Relaxed structures from a DFT study of SiH3(NiPr2) adsorbed on Si(100)-(2×1), with one OH and one H on each dimer, and every OH on the same side of the row

They can include metastable forms and reference structures, such as a clean host or a free molecule. Learned potentials proposed many of the starting structures, and made any amorphous part.

A slab (C6H41NO4Si57), relaxed in r2SCAN+rVV10 with the first 32 atoms held:
109
Lattice="10.8715 0 0 0 10.8715 0 0 0 32" pbc="T T F"
H 0.806 0.806 5.006
H 6.239 0.804 5
H 1.912 1.912 5.006
H 7.35 1.914 5
H 3.524 3.524 5.006
H 8.957 3.522 5
H 4.63 4.63 5.006
H 10.068 4.632 5
H 0.804 6.239 5
H 6.242 6.242 5.006
H 7.348 7.348 5.006
H 1.914 7.35 5
H 3.522 8.957 5
H 8.959 8.959 5.006
H 4.632 10.068 5
H 10.066 10.066 5.006
Si 0 0 5.928
Si 5.436 0 5.928
Si 2.718 2.718 5.928
Si 8.154 2.718 5.928
Si 0 5.436 5.928
Si 5.436 5.436 5.928
Si 2.718 8.154 5.928
Si 8.154 8.154 5.928
Si 4.077 1.359 7.287
Si 9.513 1.359 7.287
Si 1.359 4.077 7.287
Si 6.795 4.077 7.287
Si 4.077 6.795 7.287
Si 9.513 6.795 7.287
Si 1.359 9.513 7.287
Si 6.795 9.513 7.287
Si 8.133 0.025 8.643
Si 5.462 2.707 8.644
Si 10.846 2.738 8.644
Si 8.164 5.411 8.645
Si 2.698 5.462 8.645
Si 0.032 8.137 8.643
Si 5.409 8.174 8.646
Si 2.735 10.839 8.642
Si 1.348 1.342 9.915
Si 4.089 4.095 9.927
Si 6.773 6.781 9.93
Si 9.526 9.523 9.918
Si 6.799 1.367 10.076
Si 9.503 4.074 10.075
Si 1.372 6.806 10.084
Si 4.066 9.5 10.085
Si 2.745 2.685 11.192
Si 8.182 8.124 11.198
Si 10.868 0.002 11.275
Si 5.414 5.452 11.302
Si 0.005 5.435 11.447
Si 5.434 10.87 11.449
Si 8.152 2.719 11.492
Si 2.728 8.143 11.522
Si 1.445 3.98 12.623
Si 6.877 9.421 12.633
Si 4.015 1.42 12.709
Si 9.452 6.85 12.709
Si 9.574 1.302 12.774
Si 6.722 4.144 12.75
Si 1.292 9.582 12.757
Si 4.131 6.729 12.851
Si 2.218 0.526 13.936
Si 0.526 2.258 13.938
Si 4.924 3.204 13.946
Si 7.668 5.939 13.941
Si 10.347 8.652 13.931
Si 8.613 10.337 13.913
Si 3.15 4.861 13.973
Si 5.996 7.693 13.965
H 2.61 0.205 15.342
H 5.285 2.791 15.337
H 8.07 5.588 15.337
H 10.646 8.274 15.346
O 2.406 5.014 15.439
O 7.967 10.604 15.438
O 0.148 2.784 15.467
O 5.732 8.276 15.506
H 2.415 7.599 15.596
H 6.3 9.026 15.726
H 0.717 3.508 15.766
H 8.479 0.287 16.034
H 2.795 5.465 16.241
H 5.098 5.672 16.174
H 1.857 9.048 16.432
C 2.526 8.19 16.509
H 3.548 8.567 16.546
C 5.298 5.477 17.229
H 5.095 4.423 17.428
H 6.361 5.659 17.399
H 1.14 7.006 17.604
C 2.164 7.374 17.743
H 4.658 7.411 17.821
N 3.004 6.147 17.866
H 0.917 4.606 17.986
C 4.454 6.38 18.117
H 3.064 3.603 18.541
Si 2.216 4.811 18.669
H 1.47 9.07 18.883
C 2.184 8.251 18.994
H 3.17 8.695 19.145
C 4.849 6.211 19.584
H 5.895 6.489 19.725
H 4.746 5.169 19.901
H 1.918 7.686 19.888
H 1.941 5.034 20.116
H 4.239 6.828 20.243

A slab (C6H41NO4Si57), relaxed in r2SCAN+rVV10 with the first 32 atoms held:
109
Lattice="10.8715 0 0 0 10.8715 0 0 0 32" pbc="T T F"
H 0.806 0.806 5.006
H 6.239 0.804 5
H 1.912 1.912 5.006
H 7.35 1.914 5
H 3.524 3.524 5.006
H 8.957 3.522 5
H 4.63 4.63 5.006
H 10.068 4.632 5
H 0.804 6.239 5
H 6.242 6.242 5.006
H 7.348 7.348 5.006
H 1.914 7.35 5
H 3.522 8.957 5
H 8.959 8.959 5.006
H 4.632 10.068 5
H 10.066 10.066 5.006
Si 0 0 5.928
Si 5.436 0 5.928
Si 2.718 2.718 5.928
Si 8.154 2.718 5.928
Si 0 5.436 5.928
Si 5.436 5.436 5.928
Si 2.718 8.154 5.928
Si 8.154 8.154 5.928
Si 4.077 1.359 7.287
Si 9.513 1.359 7.287
Si 1.359 4.077 7.287
Si 6.795 4.077 7.287
Si 4.077 6.795 7.287
Si 9.513 6.795 7.287
Si 1.359 9.513 7.287
Si 6.795 9.513 7.287
Si 8.135 0.024 8.646
Si 5.469 2.7 8.643
Si 10.846 2.737 8.645
Si 8.171 5.404 8.643
Si 2.697 5.462 8.643
Si 0.026 8.144 8.645
Si 5.41 8.175 8.643
Si 2.729 10.846 8.645
Si 1.337 1.344 9.929
Si 4.092 4.088 9.915
Si 6.785 6.783 9.915
Si 9.525 9.53 9.931
Si 6.809 1.367 10.083
Si 9.502 4.063 10.082
Si 1.365 6.807 10.076
Si 4.069 9.51 10.077
Si 2.752 2.686 11.191
Si 8.182 8.121 11.2
Si 10.849 0.018 11.306
Si 5.431 5.443 11.271
Si 10.87 5.435 11.442
Si 8.166 2.703 11.519
Si 2.719 8.158 11.496
Si 5.445 10.868 11.45
Si 1.446 3.989 12.616
Si 6.884 9.417 12.638
Si 4.02 1.415 12.707
Si 6.727 4.146 12.742
Si 9.452 6.847 12.712
Si 4.142 6.742 12.779
Si 1.288 9.583 12.754
Si 9.566 1.292 12.859
Si 2.234 0.514 13.941
Si 4.914 3.221 13.922
Si 3.177 4.9 13.905
Si 7.656 5.944 13.939
Si 5.971 7.686 13.945
Si 10.363 8.632 13.942
Si 0.566 2.271 13.953
Si 8.595 10.29 13.99
H 2.635 0.167 15.34
H 5.221 2.86 15.337
H 8.038 5.588 15.342
H 10.72 8.218 15.334
O 2.518 5.155 15.427
O 0.301 2.888 15.481
O 5.615 8.223 15.478
O 7.881 10.426 15.479
H 0.877 3.635 15.696
H 10.797 0.194 15.83
H 6.202 8.942 15.754
H 3.044 5.666 16.049
H 8.365 10.751 16.287
H 9.248 2.214 16.496
H 6.847 1.508 16.622
H 7.11 3.229 16.913
Si 10.735 0.096 17.308
C 7.285 2.228 17.313
C 8.787 2.015 17.468
H 0.035 9.55 17.7
N 9.129 0.596 17.777
H 0.976 0.893 17.889
H 9.178 4.031 18.124
H 7.105 9.653 18.05
H 6.755 2.167 18.267
H 8.64 8.854 18.407
C 9.375 3.011 18.462
H 10.456 2.891 18.556
C 7.906 9.57 18.785
C 8.554 0.054 19.038
H 7.767 0.75 19.337
H 8.923 2.897 19.451
H 7.486 9.166 19.708
H 10.332 10.101 19.986
C 9.563 10.852 20.184
H 10.054 0.941 20.345
H 9.061 10.566 21.111

A slab (C6H41NO4Si57), relaxed in r2SCAN+rVV10 with the first 32 atoms held:
109
Lattice="10.8715 0 0 0 10.8715 0 0 0 32" pbc="T T F"
H 0.806 0.806 5.006
H 6.239 0.804 5
H 1.912 1.912 5.006
H 7.35 1.914 5
H 3.524 3.524 5.006
H 8.957 3.522 5
H 4.63 4.63 5.006
H 10.068 4.632 5
H 0.804 6.239 5
H 6.242 6.242 5.006
H 7.348 7.348 5.006
H 1.914 7.35 5
H 3.522 8.957 5
H 8.959 8.959 5.006
H 4.632 10.068 5
H 10.066 10.066 5.006
Si 0 0 5.928
Si 5.436 0 5.928
Si 2.718 2.718 5.928
Si 8.154 2.718 5.928
Si 0 5.436 5.928
Si 5.436 5.436 5.928
Si 2.718 8.154 5.928
Si 8.154 8.154 5.928
Si 4.077 1.359 7.287
Si 9.513 1.359 7.287
Si 1.359 4.077 7.287
Si 6.795 4.077 7.287
Si 4.077 6.795 7.287
Si 9.513 6.795 7.287
Si 1.359 9.513 7.287
Si 6.795 9.513 7.287
Si 8.127 0.022 8.644
Si 5.446 2.692 8.645
Si 10.851 2.743 8.646
Si 8.187 5.419 8.642
Si 2.692 5.457 8.645
Si 0.016 8.123 8.642
Si 5.415 8.179 8.643
Si 2.744 10.862 8.643
Si 1.371 1.376 9.928
Si 4.054 4.062 9.928
Si 6.811 6.806 9.915
Si 9.501 9.499 9.915
Si 6.785 1.356 10.078
Si 9.524 4.087 10.084
Si 1.348 6.784 10.084
Si 4.082 9.526 10.075
Si 5.472 5.401 11.19
Si 0.029 10.836 11.195
Si 2.692 2.738 11.302
Si 8.147 8.161 11.274
Si 2.714 8.16 11.446
Si 5.433 0.004 11.498
Si 8.159 2.715 11.451
Si 0.01 5.426 11.518
Si 9.605 1.263 12.626
Si 4.17 6.711 12.608
Si 6.734 4.131 12.714
Si 9.443 6.866 12.746
Si 1.295 9.572 12.72
Si 3.997 1.43 12.75
Si 6.858 9.461 12.783
Si 1.412 4.016 12.852
Si 4.939 3.229 13.942
Si 3.284 4.997 13.941
Si 7.636 5.933 13.928
Si 5.899 7.614 13.909
Si 10.368 8.668 13.943
Si 8.687 10.415 13.944
Si 2.2 0.494 13.95
Si 0.422 2.162 13.989
H 2.584 0.061 15.326
H 5.314 2.887 15.35
H 0.35 5.264 15.328
H 7.953 5.561 15.339
H 10.746 8.313 15.347
O 5.231 7.863 15.429
O 8.329 0.096 15.47
O 10.537 2.326 15.451
O 3.037 5.614 15.47
H 8.891 0.843 15.727
H 3.613 6.363 15.682
H 5.761 8.356 16.061
H 0.004 2.883 16.212
H 2.292 3.636 16.465
Si 0.174 5.414 16.791
H 1.379 1.353 17.142
H 9.616 5.678 17.071
H 0.964 6.569 17.285
H 3.108 1.603 17.388
C 1.976 3.424 17.492
N 0.557 3.88 17.558
C 2.115 1.919 17.713
H 9.438 2.046 17.952
H 8.729 3.664 17.97
H 3.946 3.886 18.237
H 2.842 5.263 18.264
C 2.912 4.187 18.423
C 9.346 2.963 18.535
H 2.021 1.647 18.767
C 10.718 3.559 18.828
H 0.443 2.79 19.323
H 9.935 5.508 19.408
H 8.825 2.729 19.466
H 2.684 3.968 19.469
C 10.613 4.742 19.792
H 0.714 5.202 19.969
H 10.214 4.407 20.753

A slab (C6H41NO4Si57), relaxed in r2SCAN+rVV10 with the first 32 atoms held:
109
Lattice="10.8715 0 0 0 10.8715 0 0 0 32" pbc="T T F"
H 0.806 0.806 5.006
H 6.239 0.804 5
H 1.912 1.912 5.006
H 7.35 1.914 5
H 3.524 3.524 5.006
H 8.957 3.522 5
H 4.63 4.63 5.006
H 10.068 4.632 5
H 0.804 6.239 5
H 6.242 6.242 5.006
H 7.348 7.348 5.006
H 1.914 7.35 5
H 3.522 8.957 5
H 8.959 8.959 5.006
H 4.632 10.068 5
H 10.066 10.066 5.006
Si 0 0 5.928
Si 5.436 0 5.928
Si 2.718 2.718 5.928
Si 8.154 2.718 5.928
Si 0 5.436 5.928
Si 5.436 5.436 5.928
Si 2.718 8.154 5.928
Si 8.154 8.154 5.928
Si 4.077 1.359 7.287
Si 9.513 1.359 7.287
Si 1.359 4.077 7.287
Si 6.795 4.077 7.287
Si 4.077 6.795 7.287
Si 9.513 6.795 7.287
Si 1.359 9.513 7.287
Si 6.795 9.513 7.287
Si 8.132 0.024 8.644
Si 5.462 2.7 8.644
Si 10.848 2.738 8.644
Si 8.172 5.409 8.643
Si 2.697 5.46 8.643
Si 0.026 8.137 8.644
Si 5.411 8.176 8.643
Si 2.735 10.847 8.645
Si 1.351 1.352 9.925
Si 4.083 4.085 9.922
Si 6.784 6.787 9.918
Si 9.52 9.522 9.923
Si 6.8 1.364 10.081
Si 9.506 4.068 10.078
Si 1.365 6.801 10.078
Si 4.074 9.511 10.08
Si 2.74 2.697 11.219
Si 8.17 8.132 11.212
Si 10.868 0.003 11.27
Si 5.434 5.438 11.265
Si 5.439 0 11.467
Si 8.157 2.71 11.497
Si 0.006 5.427 11.454
Si 2.727 8.151 11.491
Si 4.016 1.423 12.726
Si 1.443 3.993 12.671
Si 6.723 4.141 12.741
Si 9.447 6.843 12.702
Si 6.875 9.424 12.674
Si 1.298 9.579 12.739
Si 9.576 1.288 12.78
Si 4.146 6.729 12.77
Si 2.215 0.514 13.937
Si 3.193 4.913 13.948
Si 7.662 5.935 13.939
Si 10.37 8.63 13.914
Si 8.635 10.32 13.945
Si 0.52 2.245 13.951
Si 4.924 3.219 13.952
Si 5.968 7.663 13.951
H 2.594 0.169 15.34
H 8.047 5.582 15.339
H 10.722 8.226 15.307
H 5.284 2.844 15.352
O 0.114 2.738 15.489
O 2.639 5.238 15.486
O 5.569 8.147 15.493
O 8.03 10.586 15.479
H 0.643 3.47 15.826
H 2.759 6.148 15.789
H 2.678 8.081 15.836
H 6.125 8.852 15.845
H 8.642 0.091 16.119
H 0.121 10.294 16.36
H 3.941 9.729 17.073
H 0.088 7.109 17.172
Si 3.057 8.553 17.216
H 10.577 0.818 17.371
C 10.854 10.632 17.39
H 2.06 0.126 17.656
H 3.758 7.407 17.849
H 10.034 10.058 17.831
H 1.473 6.259 17.879
C 0.572 6.835 18.111
N 1.728 9.036 18.19
C 1.28 10.434 18.18
H 10.774 6.173 18.664
C 0.909 8.072 18.941
H 10.835 8.57 19.177
H 0.902 1.211 19.525
C 1.164 0.153 19.584
H 2.109 0.06 20.12
H 2.515 7.15 20.061
H 0.387 10.525 20.167
C 1.575 7.671 20.258
H 0.931 7 20.832
H 1.794 8.546 20.868

The free adsorbate (C6H17NSi), relaxed in r2SCAN+rVV10:
25
C6H17NSi
Si -1.169 -1.84 0.446
H -1.623 -1.825 1.87
H -0.259 -3.002 0.297
H -2.382 -2.035 -0.388
C -0.859 1.416 -1.692
C -1.198 0.777 -0.347
C -1.141 1.798 0.791
N -0.377 -0.414 -0.085
C 1.071 -0.203 0.072
C 1.55 -0.504 1.491
C 1.863 -1 -0.96
H 0.162 1.804 -1.703
H -0.956 0.687 -2.496
H -1.529 2.253 -1.896
H -2.232 0.419 -0.412
H -0.137 2.212 0.902
H -1.427 1.338 1.738
H -1.819 2.631 0.594
H 1.257 0.858 -0.117
H 1.412 -1.562 1.731
H 0.994 0.084 2.223
H 2.613 -0.28 1.6
H 1.542 -0.744 -1.97
H 2.933 -0.796 -0.872
H 1.713 -2.072 -0.818
